Relaxed structures from a DFT study of these cases:
- an O vacancy near the interface of amorphous SiO2 on amorphous InGaZnO4
- an O vacancy with added S near the interface of amorphous SiO2 on amorphous InGaZnO4

They can include metastable forms and reference structures, such as a clean host or a free molecule. Learned potentials proposed many of the starting structures, and made any amorphous part.

A periodic cell (Ga20In20O149SSi35Zn20, charge +4), relaxed in r2SCAN:
245
Lattice="11 0 0 0 11 0 0 0 26.3236" pbc="T T T"
Si 9.263 10.102 0.096
O 7.577 9.99 0.172
O 4.665 10.271 0.175
O 6.692 1.904 0.434
O 9.71 0.563 0.524
Zn 0.446 5.801 0.504
O 1.519 7.487 0.523
Zn 8.789 2.164 0.621
O 4.615 3.773 0.59
Ga 6.229 0.169 0.723
O 2.125 2.521 0.72
O 1.994 10.405 0.827
In 5.384 5.814 0.894
O 9.536 6.01 0.977
O 6.608 7.49 1.161
O 9.962 9.057 1.158
Ga 0.889 8.79 1.842
Zn 3.002 3.892 1.934
In 8.602 7.564 1.868
O 1.064 4.776 2.148
In 1.861 1.039 2.172
O 9.03 3.271 2.174
O 6.022 10.834 2.506
Zn 4.57 9.432 2.605
O 4.287 5.456 2.668
Ga 10.682 3.686 2.829
O 2.689 8.5 2.819
O 10.937 7.566 3.089
O 5.961 2.903 3.157
O 0.678 10.278 3.182
O 0.441 2.09 3.318
O 3.474 10.974 3.323
O 3.13 2.561 3.419
Zn 7.819 2.613 3.479
O 8.117 8.579 3.629
Zn 3.669 7.035 3.679
Ga 5.544 4.581 3.766
Zn 0.816 5.985 3.761
Zn 7.419 10.343 3.794
O 7.012 5.698 3.9
In 5.013 1.248 3.992
Ga 2.232 9.867 4.122
O 8.51 0.923 4.156
O 5.099 8.297 4.252
O 10.333 4.662 4.434
In 10.6 0.659 4.595
Zn 6.809 7.476 4.8
In 9.908 8.28 4.764
O 2.386 6.214 4.912
Ga 2.501 2.232 5.125
O 6.226 10.936 5.28
O 1.659 0.597 5.421
O 4.775 4.641 5.436
In 8.377 5.033 5.393
O 7.319 3.211 5.507
O 2.581 9.094 5.723
O 10.002 10.042 5.781
O 4.174 1.84 5.914
O 8.555 7.053 5.897
Zn 5.038 9.374 5.924
O 10.097 1.982 6.214
O 1.825 3.615 6.164
Zn 10.873 3.784 6.174
O 0.132 7.252 6.165
In 7.921 1.261 6.268
Ga 3.139 4.984 6.259
Ga 1.906 7.515 6.329
Ga 5.652 3.58 6.729
O 6.157 8.005 6.984
O 9.51 4.867 7.277
In 2.017 10.6 7.263
O 2.884 6.418 7.427
O 6.17 1.92 7.531
Ga 9.925 6.766 7.502
O 4.245 10.191 7.535
O 6.703 4.928 7.585
Ga 4.564 1.025 7.66
Zn 9.92 10.005 7.707
O 3.986 4.01 7.788
O 7.875 10.744 7.848
Ga 7.409 8.915 7.959
Zn 10.493 1.842 8.191
Zn 5.734 6.496 8.243
O 8.616 2.265 8.348
O 9.137 8.289 8.338
O 1.61 8.813 8.279
O 0.291 0.129 8.411
O 2.827 1.324 8.404
Ga 2.539 3.146 8.508
Ga 8.05 4.042 8.554
O 0.716 3.343 8.773
O 0.26 6.33 8.845
Ga 7.082 1.221 9.177
In 2.175 7.101 9.296
O 4.304 7.427 9.493
O 5.176 0.689 9.61
Ga 10.871 4.737 9.635
In 4.706 9.604 9.62
O 6.722 8.934 9.704
O 6.831 3.169 9.848
O 9.055 4.821 9.938
Zn 0.994 9.668 9.967
O 3.29 3.203 10.343
O 6.559 6.104 10.327
Zn 5.184 3.642 10.64
O 2.921 10.095 10.729
O 7.869 0.579 10.755
In 3.182 1.133 10.819
O 10.383 10.19 10.831
In 8.416 9.465 10.855
Ga 5.197 7.006 11.07
O 1.526 7.961 11.149
O 0.674 4.996 11.306
Ga 8.11 5.751 11.255
O 9.913 2.484 11.395
In 7.883 2.551 11.61
Ga 10.614 0.812 11.692
Zn 2.398 4.192 11.706
O 4.245 5.369 11.672
O 9.057 7.258 11.715
O 1.331 1.486 11.862
O 4.848 8.52 12.044
O 5.815 2.44 12.172
In 0.197 6.9 12.366
Zn 10.691 3.799 12.611
O 7.827 4.471 12.563
In 2.759 8.908 12.756
O 7.634 9.413 12.793
O 3.672 1.181 12.934
O 9.97 0.067 13.349
S 4.884 5.566 13.254
Si 5.183 1.542 13.397
O 5.996 0.136 13.549
O 2.154 6.874 13.529
Ga 5.808 9.233 13.545
Zn 7.971 0.153 13.64
O 2.311 4.169 13.607
Zn 8.581 7.909 13.614
O 10.328 5.46 13.655
O 10.489 8.405 13.698
O 1.404 10.253 13.784
In 1.837 1.567 13.955
O 8.258 2.06 14.039
O 10.934 2.624 14.146
Si 10.851 9.913 14.147
Si 2.857 5.574 14.198
In 6.872 3.774 14.372
O 4.094 9.235 14.472
O 6.714 7.914 14.56
O 5.324 2.482 14.688
Si 9.57 2.469 14.977
Si 9.808 5.417 15.182
O 9.016 3.982 15.413
O 6.228 5.409 15.351
O 8.655 6.572 15.371
O 3.217 5.697 15.734
Si 7.015 6.763 15.668
O 10.334 10.048 15.681
O 2.234 1.855 15.876
Si 4.09 9.629 16.085
O 0.043 5.538 16.175
O 5.384 10.585 16.235
O 9.761 1.54 16.256
O 7.887 10.792 16.482
O 2.757 10.384 16.574
Si 9.489 10.992 16.694
O 4.345 8.338 16.999
Si 2.484 0.905 17.14
O 4.357 3.708 17.083
Si 6.484 0.185 17.247
Si 3.506 5.061 17.212
O 6.706 7.2 17.172
O 6.276 1.793 17.373
Si 0.518 5.443 17.726
O 2.018 4.83 17.818
Si 5.278 7.413 17.944
O 3.775 1.354 18.022
Si 4.921 2.493 17.983
O 1.217 0.942 18.131
O 4.412 6.062 18.106
O 9.924 10.72 18.204
O 0.514 6.963 18.277
O 10.462 4.519 18.52
O 6.404 10.532 18.72
Si 10.921 0.699 19.051
O 10.046 2.035 19.299
O 5.727 8.072 19.348
O 5.304 3.056 19.449
O 2.55 8.084 19.591
Si 1.092 7.38 19.724
Si 10.276 3.544 19.804
Si 5.815 9.607 19.91
O 4.28 9.941 20.312
O 0.356 0.044 20.443
O 3.088 4.054 20.433
O 0.108 8.419 20.474
O 1.257 6.032 20.591
O 0.613 3.512 20.695
Si 4.658 3.84 20.698
O 9.04 4.074 20.725
O 5.282 5.325 20.898
Si 3.287 8.79 20.863
Si 1.727 4.583 21.102
Si 0.589 9.721 21.327
O 6.665 9.781 21.263
O 4.028 7.626 21.727
O 2.143 9.516 21.742
O 4.867 2.995 22.057
Si 5.001 6.388 22.084
Si 8.752 3.944 22.307
O 6.455 6.968 22.451
O 7.454 3.041 22.579
O 1.887 4.705 22.701
O 10.766 9.865 22.688
Si 6.681 10.369 22.787
O 5.995 0.826 22.885
O 8.882 8.04 22.872
Si 6.024 2.42 23.017
O 10.09 3.371 23.015
O 8.51 5.393 23.08
O 8.259 10.604 23.118
Si 7.832 6.885 23.24
O 4.349 5.563 23.352
Si 9.393 9.498 23.399
Si 2.901 5.039 23.895
O 6.004 9.38 23.858
O 5.701 2.86 24.549
Si 10.546 3.393 24.564
O 0.717 2.318 24.816
O 2.952 3.673 24.789
O 2.322 6.302 24.761
O 7.558 6.94 24.857
O 9.679 9.493 24.988
O 10.862 4.903 25.143
O 2.789 9.072 25.087
O 2.961 0.895 25.169
Si 2.225 2.353 25.422
O 9.131 3.145 25.368
In 8.674 5.257 25.594
In 6.149 8.444 25.631
Si 2.72 7.557 25.704
Si 3.085 10.447 25.923
Si 5.911 3.213 26.101
O 4.277 7.284 26.186
O 6.859 4.542 26.318

A periodic cell (Ga20In20O149SSi35Zn20, charge +4), relaxed in r2SCAN:
245
Lattice="11 0 0 0 11 0 0 0 26.3236" pbc="T T T"
Si 9.29 10.097 0.104
O 7.603 9.981 0.169
O 4.68 10.252 0.204
O 6.725 1.907 0.457
Zn 0.46 5.791 0.549
O 1.544 7.473 0.523
O 9.729 0.554 0.557
O 4.642 3.76 0.617
Ga 6.262 0.167 0.709
Zn 8.809 2.158 0.679
O 2.145 2.51 0.733
O 1.999 10.392 0.807
In 5.412 5.804 0.902
O 9.548 5.993 1.001
O 9.991 9.038 1.149
O 6.648 7.474 1.17
Ga 0.914 8.783 1.838
Zn 3.009 3.901 1.936
In 8.637 7.564 1.893
In 1.844 1.024 2.165
O 9.051 3.245 2.245
O 1.076 4.768 2.193
Zn 4.559 9.451 2.525
O 6.044 10.854 2.488
O 4.294 5.47 2.67
O 2.692 8.504 2.815
Ga 10.704 3.674 2.884
O 10.959 7.533 3.08
O 6.015 2.934 3.177
O 0.702 10.289 3.15
O 3.477 10.978 3.273
O 0.483 2.089 3.38
O 3.159 2.586 3.416
Zn 7.851 2.567 3.553
O 8.188 8.639 3.646
Zn 3.668 7.053 3.693
Ga 5.553 4.604 3.764
Zn 0.839 5.973 3.834
Zn 7.389 10.356 3.816
In 4.995 1.283 3.92
O 7.021 5.721 3.898
Ga 2.241 9.88 4.127
O 8.559 0.866 4.249
O 5.136 8.313 4.151
O 10.365 4.621 4.505
In 10.657 0.638 4.646
Zn 6.84 7.522 4.776
In 9.999 8.244 4.785
O 2.413 6.235 4.949
Ga 2.523 2.27 5.119
O 6.146 10.975 5.219
O 1.769 0.603 5.391
O 4.783 4.687 5.444
In 8.406 5.06 5.372
O 7.347 3.224 5.554
O 2.675 9.066 5.696
O 8.553 7.096 5.814
Zn 4.988 9.419 5.843
O 10.613 9.892 5.801
O 4.247 1.988 5.873
O 1.855 3.623 6.231
Ga 3.14 5.002 6.235
O 0.209 7.089 6.176
In 7.943 1.276 6.334
O 10.139 1.909 6.304
Zn 10.864 3.728 6.286
Ga 1.954 7.565 6.495
Ga 5.646 3.55 6.676
O 6.169 8.012 6.763
In 1.97 10.536 7.233
O 9.459 4.887 7.284
O 3.17 6.444 7.418
O 8.117 10.504 7.44
O 6.142 1.859 7.519
O 4.263 10.223 7.489
Ga 4.476 1.052 7.564
O 6.575 4.974 7.592
Ga 10.098 6.681 7.605
Zn 9.988 9.886 7.635
Ga 7.488 8.786 7.8
O 4.018 3.964 7.908
Zn 5.324 6.588 7.853
O 2.743 1.311 8.218
O 1.664 8.648 8.215
Zn 10.39 1.721 8.312
O 9.206 8.153 8.318
O 8.516 2.299 8.379
O 0.295 0.021 8.476
Ga 2.441 3.091 8.491
Ga 7.984 4.125 8.528
O 0.6 3.274 8.748
O 0.458 6.162 8.842
Ga 6.814 1.473 9.258
O 4.443 7.66 9.339
In 2.359 6.985 9.441
O 6.806 9.051 9.514
O 5.038 0.786 9.631
In 4.755 9.698 9.604
Ga 10.851 4.662 9.711
O 6.651 3.303 9.841
Zn 4.918 4.215 9.893
O 9.011 4.83 9.933
Zn 0.995 9.636 9.963
O 3.176 3.15 10.294
O 6.435 5.994 10.501
O 7.733 0.666 10.634
In 8.397 9.61 10.711
O 2.881 10.154 10.68
O 3.647 5.704 10.8
In 3.202 1.175 10.928
O 10.375 10.241 10.855
Ga 5.036 6.99 11.02
O 1.464 8 11.141
Ga 8.061 5.767 11.278
O 9.888 2.427 11.413
O 0.573 4.954 11.39
In 7.856 2.619 11.515
Zn 2.44 4.358 11.622
O 9.068 7.232 11.705
Ga 10.675 0.807 11.815
O 4.806 8.598 11.948
O 1.355 1.516 11.978
O 6.009 2.476 12.447
In 0.188 6.892 12.404
Zn 10.488 3.836 12.645
O 8.028 4.451 12.608
O 7.585 9.473 12.626
In 2.734 8.921 12.726
O 3.733 1.241 13.012
O 9.979 0.028 13.41
S 5.035 5.7 13.422
Ga 5.767 9.276 13.446
Si 5.234 1.544 13.541
O 2.19 6.833 13.488
Zn 8.563 8.016 13.475
Zn 7.988 0.131 13.636
O 2.427 4.153 13.555
O 6.017 0.119 13.665
O 10.331 5.489 13.742
O 10.441 8.374 13.76
O 1.411 10.158 13.777
In 1.94 1.955 13.976
O 8.305 1.987 14.116
O 10.915 2.702 14.195
Si 2.937 5.571 14.177
Si 10.883 9.875 14.193
In 6.898 3.642 14.252
O 4.105 9.241 14.447
O 6.772 8.102 14.552
O 6.05 5.573 14.82
O 5.335 2.464 14.861
Si 9.578 2.455 15.046
Si 9.727 5.404 15.222
O 8.939 3.958 15.448
O 8.502 6.482 15.373
Si 6.926 6.85 15.532
O 3.183 5.632 15.745
O 10.385 10.036 15.735
O 2.235 1.965 15.936
Si 4.088 9.653 16.052
O 9.822 1.538 16.324
O 10.911 5.559 16.262
O 5.408 10.554 16.287
O 2.773 10.453 16.519
O 7.926 10.791 16.515
Si 9.53 10.981 16.733
O 6.468 6.933 17.04
O 4.263 8.335 16.957
Si 2.496 0.946 17.142
O 4.397 3.746 17.148
Si 3.421 5.017 17.242
Si 6.517 0.177 17.271
O 6.303 1.783 17.412
O 1.928 4.73 17.801
Si 0.456 5.419 17.776
Si 5.138 7.377 17.91
O 3.79 1.371 18.033
Si 4.952 2.492 18.01
O 1.236 0.941 18.145
O 4.211 6.088 18.167
O 9.953 10.699 18.248
O 0.541 6.937 18.322
O 10.405 4.521 18.599
O 6.457 10.529 18.748
Si 10.953 0.684 19.079
O 5.741 8.057 19.244
O 10.068 2.01 19.346
O 5.337 3.029 19.486
O 2.575 8.081 19.617
Si 1.126 7.363 19.76
Si 10.265 3.517 19.862
Si 5.843 9.567 19.889
O 4.315 9.914 20.304
O 3.098 4.011 20.436
O 0.42 0.03 20.461
O 0.146 8.402 20.514
O 1.308 6.018 20.625
O 0.612 3.508 20.738
Si 4.67 3.815 20.72
O 9.023 4.021 20.785
O 5.285 5.305 20.909
Si 3.323 8.779 20.885
Si 1.752 4.558 21.123
O 6.681 9.69 21.258
Si 0.634 9.71 21.353
O 4.08 7.617 21.735
O 2.187 9.504 21.775
O 4.874 2.982 22.087
Si 5.036 6.369 22.1
Si 8.758 3.908 22.369
O 6.501 6.93 22.455
O 7.456 3.022 22.662
O 1.93 4.672 22.72
O 10.799 9.866 22.704
O 6.008 0.785 22.832
Si 6.697 10.325 22.767
O 8.926 8.018 22.883
Si 6.021 2.373 23.038
O 10.1 3.336 23.064
O 8.544 5.37 23.128
O 8.274 10.574 23.092
Si 7.871 6.869 23.258
O 4.388 5.55 23.374
Si 9.419 9.487 23.4
Si 2.937 5.025 23.912
O 6.023 9.361 23.864
O 5.671 2.761 24.579
Si 10.577 3.375 24.607
O 0.752 2.299 24.831
O 2.985 3.667 24.816
O 2.355 6.294 24.761
O 7.595 6.943 24.871
O 9.701 9.508 24.989
O 2.822 9.058 25.085
O 3 0.887 25.177
O 10.9 4.888 25.175
Si 2.259 2.342 25.435
O 9.173 3.135 25.43
In 8.7 5.249 25.612
In 6.185 8.428 25.638
Si 2.748 7.545 25.709
Si 3.105 10.433 25.923
Si 5.92 3.193 26.107
O 4.304 7.278 26.2
O 6.856 4.537 26.263

A periodic cell (Ga20In20O149SSi35Zn20, charge +4), relaxed in r2SCAN:
245
Lattice="11 0 0 0 11 0 0 0 26.3236" pbc="T T T"
O 6.948 4.527 0.058
Si 9.357 10.075 0.109
O 7.666 9.992 0.232
O 4.652 10.26 0.229
O 6.734 1.898 0.399
Zn 8.9 2.079 0.363
Zn 0.543 5.779 0.417
O 9.871 0.521 0.49
O 4.666 3.791 0.525
O 1.616 7.454 0.536
Ga 6.26 0.153 0.647
O 2.075 2.485 0.595
O 1.992 10.344 0.752
In 5.495 5.799 0.969
O 9.663 5.976 1.004
O 6.764 7.447 1.172
O 10.056 9.019 1.154
Zn 3.022 3.881 1.752
Ga 0.917 8.786 1.8
O 9.16 3.218 1.932
In 8.757 7.541 1.897
In 1.79 1.014 2.038
O 1.119 4.764 2.104
O 6.009 10.9 2.442
Zn 4.501 9.487 2.455
Ga 10.7 3.695 2.735
O 4.288 5.46 2.673
O 2.64 8.515 2.83
Zn 7.819 2.548 3.032
O 10.93 7.57 3.132
O 0.642 10.344 3.073
O 3.155 2.554 3.183
O 6.01 2.98 3.19
O 3.436 10.97 3.253
O 0.553 2.18 3.393
Zn 3.648 7.055 3.621
O 8.194 8.658 3.614
Zn 0.807 5.953 3.682
Zn 7.428 10.408 3.672
In 4.943 1.314 3.816
Ga 5.484 4.603 3.841
O 6.967 5.704 3.833
O 8.502 1.012 4.035
O 5.103 8.341 4.134
Ga 2.168 9.928 4.089
O 10.277 4.631 4.368
In 10.531 0.687 4.504
Zn 6.831 7.518 4.601
Ga 2.282 2.313 4.803
In 9.938 8.275 4.83
O 2.375 6.151 4.875
O 6.237 0.113 5.172
O 1.619 0.623 5.257
In 8.374 5.045 5.264
O 4.706 4.782 5.544
O 4.041 2.084 5.628
O 7.177 3.382 5.698
O 2.13 9.07 5.683
Zn 5.228 9.477 5.735
O 8.49 7.051 5.826
O 10.245 10.04 5.831
O 1.648 3.628 5.967
In 7.784 1.381 6.147
O 9.966 1.922 6.207
Zn 10.715 3.718 6.187
O 0.098 7.128 6.249
Ga 1.883 7.385 6.203
Ga 2.992 4.854 6.295
Ga 5.585 3.612 6.719
O 6.022 8.051 6.957
O 4.089 10.25 7.059
In 1.479 10.573 7.072
Ga 4.241 1.062 7.158
O 9.291 4.85 7.308
O 2.975 6.456 7.426
O 5.848 1.895 7.503
Ga 9.832 6.687 7.527
Zn 9.592 10.049 7.673
Zn 5.066 6.59 7.788
O 7.625 10.597 7.768
O 3.64 3.886 7.911
O 6.222 4.956 7.942
O 2.602 1.153 8.062
Ga 7.284 8.734 8.063
Zn 10.187 1.781 8.252
O 8.295 2.238 8.267
O 9.069 8.23 8.271
O 0 0.05 8.48
O 1.902 9.002 8.534
Ga 2.247 2.835 8.646
Ga 7.782 4.032 8.621
O 0.446 3.258 8.782
O 0.223 6.235 8.861
Ga 6.812 1.012 8.99
In 3.892 9.703 9.081
In 2.1 7.06 9.384
O 5.048 0.378 9.52
O 4.316 7.619 9.471
Zn 4.773 3.893 9.673
Ga 10.681 4.697 9.706
O 6.541 3.197 9.893
O 6.92 8.564 9.909
O 8.812 4.861 9.984
Zn 0.975 9.794 10.137
O 3.106 2.857 10.333
O 7.736 0.506 10.505
Ga 5.55 7.789 10.851
O 2.814 10.225 10.916
O 4.102 5.274 11.008
In 8.451 9.597 10.963
O 10.411 10.252 11.076
In 3.802 1.049 11.158
O 1.478 7.933 11.184
O 0.461 4.813 11.385
O 9.674 2.319 11.522
In 7.58 2.355 11.516
Ga 8.105 5.608 11.585
O 6.239 6.255 11.743
Zn 1.926 3.539 11.765
O 9.075 7.116 11.849
Ga 10.655 0.851 11.978
O 1.345 1.621 12.122
O 5.633 1.826 12.124
O 4.865 8.733 12.224
S 4.975 5.233 12.312
In 0.265 6.793 12.45
Zn 10.219 3.74 12.727
O 7.948 4.152 12.691
In 2.821 8.969 12.844
O 7.706 9.521 12.873
O 3.684 0.854 13.327
O 2.672 4.162 13.431
O 2.296 6.88 13.49
O 10.036 0.046 13.613
Si 5.205 1.361 13.643
Zn 8.644 7.957 13.628
O 10.297 5.428 13.744
Ga 5.859 9.236 13.74
O 10.56 8.351 13.768
O 1.452 10.206 13.931
O 6.114 0.071 14.031
Si 3.085 5.582 14.016
Zn 8.067 0.094 14.092
In 1.841 1.477 14.186
O 10.965 2.669 14.256
Si 10.916 9.828 14.307
O 8.334 2.005 14.442
O 6.887 7.95 14.62
O 5.351 2.564 14.656
In 7.022 3.668 14.656
O 4.152 9.156 14.665
Si 9.708 2.462 15.232
O 6.392 5.444 15.24
Si 9.907 5.437 15.311
O 3.588 5.644 15.524
O 8.784 6.588 15.55
O 9.178 3.989 15.676
Si 7.14 6.765 15.706
O 10.44 9.911 15.859
O 2.206 1.901 16.081
O 0.244 5.634 16.141
Si 4.145 9.589 16.253
O 10.022 1.458 16.433
O 5.481 10.472 16.477
O 8.028 10.786 16.552
O 2.841 10.427 16.677
Si 9.64 10.923 16.844
O 4.556 3.664 17.006
Si 3.744 5.047 17.06
O 6.768 7.242 17.179
O 4.321 8.306 17.192
Si 2.561 0.921 17.3
Si 6.624 0.137 17.374
O 6.4 1.749 17.428
O 2.243 4.889 17.643
Si 0.741 5.485 17.676
Si 5.055 2.5 18.006
Si 5.376 7.396 18.01
O 3.884 1.397 18.118
O 4.608 5.98 18.062
O 0.697 6.984 18.278
O 1.358 0.855 18.36
O 10.707 4.505 18.438
O 10.022 10.667 18.367
O 6.637 10.518 18.86
Si 10.998 0.692 19.194
O 10.141 2.057 19.298
O 5.441 3.144 19.433
O 5.862 8.037 19.415
O 2.689 8.088 19.635
Si 10.428 3.575 19.74
Si 1.221 7.409 19.741
Si 5.97 9.568 19.995
O 4.429 9.938 20.34
O 3.209 4.13 20.426
O 0.245 8.468 20.475
O 0.331 0.104 20.641
O 9.171 4.155 20.599
O 1.334 6.054 20.604
O 0.752 3.518 20.652
Si 4.776 3.896 20.691
O 5.409 5.373 20.933
Si 3.406 8.819 20.899
Si 1.831 4.609 21.097
Si 0.693 9.734 21.402
O 6.775 9.716 21.373
O 2.268 9.586 21.747
O 4.099 7.646 21.792
O 4.964 3.004 22.025
Si 5.079 6.41 22.131
Si 8.847 3.988 22.174
O 7.559 3.062 22.425
O 6.495 7.027 22.56
O 1.964 4.723 22.699
O 8.944 8.052 22.843
O 10.928 9.756 22.803
O 6.139 0.856 22.883
O 10.193 3.425 22.87
O 8.581 5.414 22.943
Si 6.822 10.393 22.856
Si 6.156 2.455 22.959
O 8.412 10.627 23.137
Si 7.932 6.872 23.225
O 4.428 5.538 23.366
Si 9.493 9.469 23.425
Si 2.993 4.981 23.898
O 6.134 9.492 24
Si 10.589 3.402 24.432
O 5.867 2.937 24.491
O 0.735 2.285 24.665
O 3.035 3.563 24.703
O 2.447 6.193 24.857
O 7.716 6.881 24.855
O 9.705 9.393 25.02
O 2.966 0.818 25.094
O 10.924 4.865 25.102
O 2.878 8.99 25.058
O 9.129 3.135 25.155
Si 2.226 2.282 25.303
In 8.774 5.207 25.648
In 6.331 8.368 25.64
Si 2.836 7.5 25.736
Si 3.109 10.387 25.873
Si 5.983 3.234 26.062
O 4.394 7.278 26.245

A periodic cell (Ga20In20O149SSi35Zn20, charge +4), relaxed in r2SCAN:
245
Lattice="11 0 0 0 11 0 0 0 26.3236" pbc="T T T"
O 6.921 4.514 0.057
Si 9.336 10.07 0.091
O 4.689 10.251 0.137
O 7.645 9.979 0.21
O 9.847 0.525 0.417
O 6.72 1.881 0.418
Zn 8.868 2.083 0.391
Zn 0.513 5.777 0.389
O 4.641 3.769 0.533
O 1.58 7.466 0.53
O 2.096 2.474 0.624
Ga 6.252 0.139 0.68
O 2.043 10.359 0.787
In 5.444 5.791 0.92
O 9.631 6.009 0.939
O 6.681 7.458 1.148
O 10.032 9.046 1.171
Zn 3.013 3.854 1.805
In 8.688 7.55 1.81
Ga 0.902 8.783 1.815
O 9.107 3.258 1.923
In 1.833 1.012 2.089
O 1.09 4.738 2.058
O 5.992 10.831 2.464
O 4.267 5.439 2.646
Zn 4.517 9.447 2.563
Ga 10.679 3.659 2.706
O 2.649 8.5 2.848
Zn 7.799 2.584 3.074
O 5.956 2.925 3.134
O 10.938 7.572 3.121
O 0.656 10.316 3.096
O 0.5 2.132 3.33
O 3.147 2.526 3.268
O 3.453 10.947 3.339
O 8.13 8.597 3.542
Zn 0.776 5.93 3.607
Zn 3.631 7.011 3.614
Zn 7.467 10.389 3.688
Ga 5.485 4.562 3.786
O 6.971 5.664 3.775
In 4.987 1.262 3.909
O 8.488 1.025 4.001
Ga 2.162 9.898 4.122
O 5.063 8.287 4.221
O 10.26 4.645 4.323
In 10.528 0.67 4.487
Zn 6.799 7.468 4.529
O 2.319 6.122 4.831
In 9.861 8.25 4.769
Ga 2.38 2.243 4.931
O 6.282 0.016 5.206
O 1.592 0.595 5.317
In 8.338 5.027 5.268
O 4.719 4.754 5.474
O 7.197 3.31 5.573
O 2.148 9.064 5.733
O 9.843 10.07 5.681
O 4.1 1.976 5.754
O 8.436 7.043 5.834
Zn 5.218 9.44 5.818
O 1.683 3.615 5.961
In 7.844 1.343 6.138
Zn 10.754 3.727 6.07
Ga 1.834 7.354 6.137
O 10.023 1.933 6.168
Ga 3.018 4.866 6.251
O 0.041 7.288 6.29
Ga 5.6 3.591 6.696
O 5.944 8.063 7.118
O 9.389 4.846 7.238
O 4.102 10.245 7.185
In 1.778 10.603 7.172
Ga 4.39 1.055 7.417
O 2.92 6.473 7.37
O 6.03 1.891 7.452
Ga 9.791 6.702 7.517
Zn 9.596 10.018 7.577
O 6.468 4.947 7.706
O 3.785 3.979 7.804
Zn 5.149 6.419 7.806
O 7.654 10.605 7.883
Ga 7.253 8.774 8.127
O 2.679 1.256 8.174
Zn 10.379 1.792 8.162
O 8.47 2.215 8.266
O 9.015 8.213 8.37
O 0.06 10.963 8.361
Ga 7.915 4.02 8.522
Ga 2.474 2.988 8.666
O 0.633 3.268 8.819
O 2.092 9.141 8.753
O 0.247 6.303 8.858
Ga 6.915 1.134 9.034
In 4.214 9.598 9.232
In 2.129 7.101 9.336
O 5.029 0.55 9.428
O 4.275 7.425 9.461
Ga 10.828 4.699 9.663
O 6.705 3.105 9.801
O 8.994 4.786 9.895
O 6.629 8.767 9.976
Zn 0.725 9.67 9.964
O 3.293 2.977 10.384
Zn 5.14 3.918 10.495
O 7.696 0.525 10.624
O 6.458 5.801 10.608
Ga 5.628 7.375 10.712
In 8.362 9.587 10.979
O 10.356 10.279 11.043
In 3.747 1.05 11.193
O 1.474 7.979 11.187
Ga 8.132 5.676 11.305
O 3.624 9.962 11.278
O 0.526 4.901 11.395
In 7.747 2.429 11.498
O 9.817 2.36 11.513
O 3.98 5.142 11.59
Zn 2.111 3.764 11.737
O 8.963 7.259 11.777
Ga 10.793 0.878 11.922
O 1.501 1.612 12.033
O 5.657 2.187 12.054
In 0.197 6.881 12.427
O 4.759 7.37 12.436
O 8.045 4.294 12.566
Zn 10.264 3.862 12.684
S 4.695 5.775 12.842
In 2.822 8.815 12.867
O 7.579 9.597 12.929
O 3.748 1.173 13.371
O 10.128 0.123 13.553
Si 5.261 1.711 13.587
Zn 8.598 8.023 13.624
O 2.385 4.115 13.666
O 2.069 6.858 13.652
O 10.475 8.431 13.725
Zn 8.181 0.294 13.826
O 10.22 5.559 13.758
O 1.514 10.124 13.865
O 6.196 0.42 13.958
In 1.94 1.915 14.156
O 10.967 2.772 14.219
Si 2.872 5.561 14.198
Ga 6.07 9.58 14.209
O 8.364 2.152 14.317
Si 10.976 9.877 14.26
In 7.14 3.946 14.501
O 5.407 2.938 14.574
O 4.26 9.179 14.56
O 7.094 8.191 14.907
Si 9.706 2.542 15.184
O 6.487 5.669 15.236
Si 9.952 5.502 15.349
O 9.175 4.06 15.657
O 3.428 5.64 15.687
O 8.902 6.657 15.78
O 10.491 9.991 15.81
Si 7.276 6.886 15.881
O 2.16 1.898 16.119
O 0.334 5.546 16.136
Si 4.157 9.559 16.196
O 5.579 10.386 16.276
O 9.979 1.519 16.375
O 8.041 10.801 16.521
O 2.884 10.41 16.622
Si 9.651 10.97 16.786
O 4.505 3.652 17.075
O 4.372 8.279 17.116
Si 3.666 5.013 17.186
Si 6.632 0.118 17.305
Si 2.549 0.886 17.287
O 6.35 1.711 17.37
O 6.798 7.212 17.362
Si 0.712 5.454 17.718
O 2.188 4.802 17.809
Si 5.035 2.458 18.021
O 3.889 1.324 18.097
O 4.539 5.987 18.136
Si 5.342 7.376 18.065
O 0.694 6.979 18.254
O 10.002 10.69 18.312
O 1.365 0.769 18.36
O 10.605 4.538 18.453
O 6.521 10.464 18.763
Si 10.984 0.671 19.179
O 10.155 2.054 19.265
O 5.437 3.061 19.461
O 5.743 8.048 19.473
O 2.676 8.143 19.602
Si 10.374 3.574 19.744
Si 1.231 7.411 19.716
Si 5.914 9.591 19.995
O 3.176 4.004 20.42
O 4.395 9.981 20.398
O 1.413 6.047 20.549
O 0.228 8.43 20.466
O 0.274 0.068 20.627
O 0.7 3.545 20.645
O 9.11 4.108 20.616
Si 4.746 3.829 20.706
O 5.324 5.331 20.914
Si 3.377 8.829 20.908
Si 1.828 4.586 21.076
O 6.799 9.778 21.31
Si 0.651 9.704 21.398
O 4.054 7.63 21.775
O 2.224 9.573 21.752
O 4.943 2.968 22.053
Si 5.036 6.389 22.107
Si 8.815 3.955 22.201
O 7.533 3.024 22.455
O 6.478 6.985 22.467
O 1.954 4.721 22.674
O 8.905 8.015 22.838
O 10.887 9.717 22.796
Si 6.809 10.371 22.837
O 6.114 0.824 22.918
O 10.172 3.396 22.878
Si 6.132 2.422 22.994
O 8.543 5.383 22.97
Si 7.875 6.849 23.216
O 8.391 10.597 23.154
O 4.402 5.543 23.368
Si 9.46 9.425 23.433
Si 2.956 4.997 23.894
O 6.109 9.395 23.899
Si 10.567 3.386 24.445
O 5.834 2.909 24.516
O 0.721 2.285 24.698
O 2.995 3.594 24.72
O 2.386 6.227 24.814
O 7.617 6.865 24.835
O 9.683 9.334 25.024
O 2.959 0.835 25.094
O 10.898 4.862 25.08
O 2.837 9.014 25.051
O 9.106 3.124 25.162
Si 2.217 2.293 25.329
In 8.731 5.2 25.61
In 6.241 8.396 25.625
Si 2.784 7.519 25.715
Si 3.117 10.403 25.87
Si 5.963 3.211 26.087
O 4.34 7.269 26.208
